Relaxed crystal structures

NiMn2ReO6 (R3), relaxed in r2SCAN+U:
{"group": "R3", "cell": {"a": 5.198, "c": 14.062}, "sites": [["Mn", "3a", 0, 0, 0.36], ["Mn", "3a", 0, 0, 0.6381], ["Ni", "3a", 0, 0, 0.1525], ["Re", "3a", 0, 0, 0.8453], ["O", "9b", 0.3352, 0.038, 0.2481], ["O", "9b", 0.7056, 0.9982, 0.7579]]}

NiMn2SbO6 (P1), relaxed in r2SCAN+U:
{"group": "P1", "cell": {"a": 5.406, "b": 5.655, "c": 5.557, "alpha": 54.23, "beta": 57.01, "gamma": 57.38}, "sites": [["Mn", "1a", 0.355, 0.355, 0.355], ["Mn", "1a", 0.6541, 0.6199, 0.6228], ["Ni", "1a", 0.1593, 0.153, 0.1436], ["Sb", "1a", 0.8512, 0.8446, 0.842], ["O", "1a", 0.5845, 0.9481, 0.2039], ["O", "1a", 0.2313, 0.5655, 0.9706], ["O", "1a", 0.9895, 0.2153, 0.5585], ["O", "1a", 0.052, 0.7543, 0.4677], ["O", "1a", 0.4568, 0.0875, 0.7309], ["O", "1a", 0.7376, 0.4568, 0.0681]]}

NiMn2SbO6 (P1), relaxed in PBE+U:
{"group": "P1", "cell": {"a": 5.472, "b": 5.789, "c": 5.674, "alpha": 53.71, "beta": 56.89, "gamma": 57.24}, "sites": [["Mn", "1a", 0.355, 0.355, 0.355], ["Mn", "1a", 0.6613, 0.6136, 0.6208], ["Ni", "1a", 0.1621, 0.1506, 0.1432], ["Sb", "1a", 0.8522, 0.8426, 0.8408], ["O", "1a", 0.5891, 0.9401, 0.2024], ["O", "1a", 0.2356, 0.5625, 0.9678], ["O", "1a", 0.9911, 0.2127, 0.555], ["O", "1a", 0.0504, 0.7558, 0.4686], ["O", "1a", 0.4546, 0.0887, 0.7327], ["O", "1a", 0.7392, 0.4548, 0.0622]]}

NiMn2VO6 (P1), relaxed in r2SCAN+U:
{"group": "P1", "cell": {"a": 5.301, "b": 5.566, "c": 5.385, "alpha": 53.8, "beta": 55.72, "gamma": 56.98}, "sites": [["Mn", "1a", 0.355, 0.355, 0.355], ["Mn", "1a", 0.6616, 0.6509, 0.6476], ["Ni", "1a", 0.1572, 0.1534, 0.1385], ["V", "1a", 0.8613, 0.86, 0.8464], ["O", "1a", 0.6024, 0.9154, 0.2218], ["O", "1a", 0.2589, 0.5664, 0.9345], ["O", "1a", 0.9776, 0.228, 0.5636], ["O", "1a", 0.0405, 0.7526, 0.4679], ["O", "1a", 0.4673, 0.0682, 0.7339], ["O", "1a", 0.7424, 0.4607, 0.0545]]}
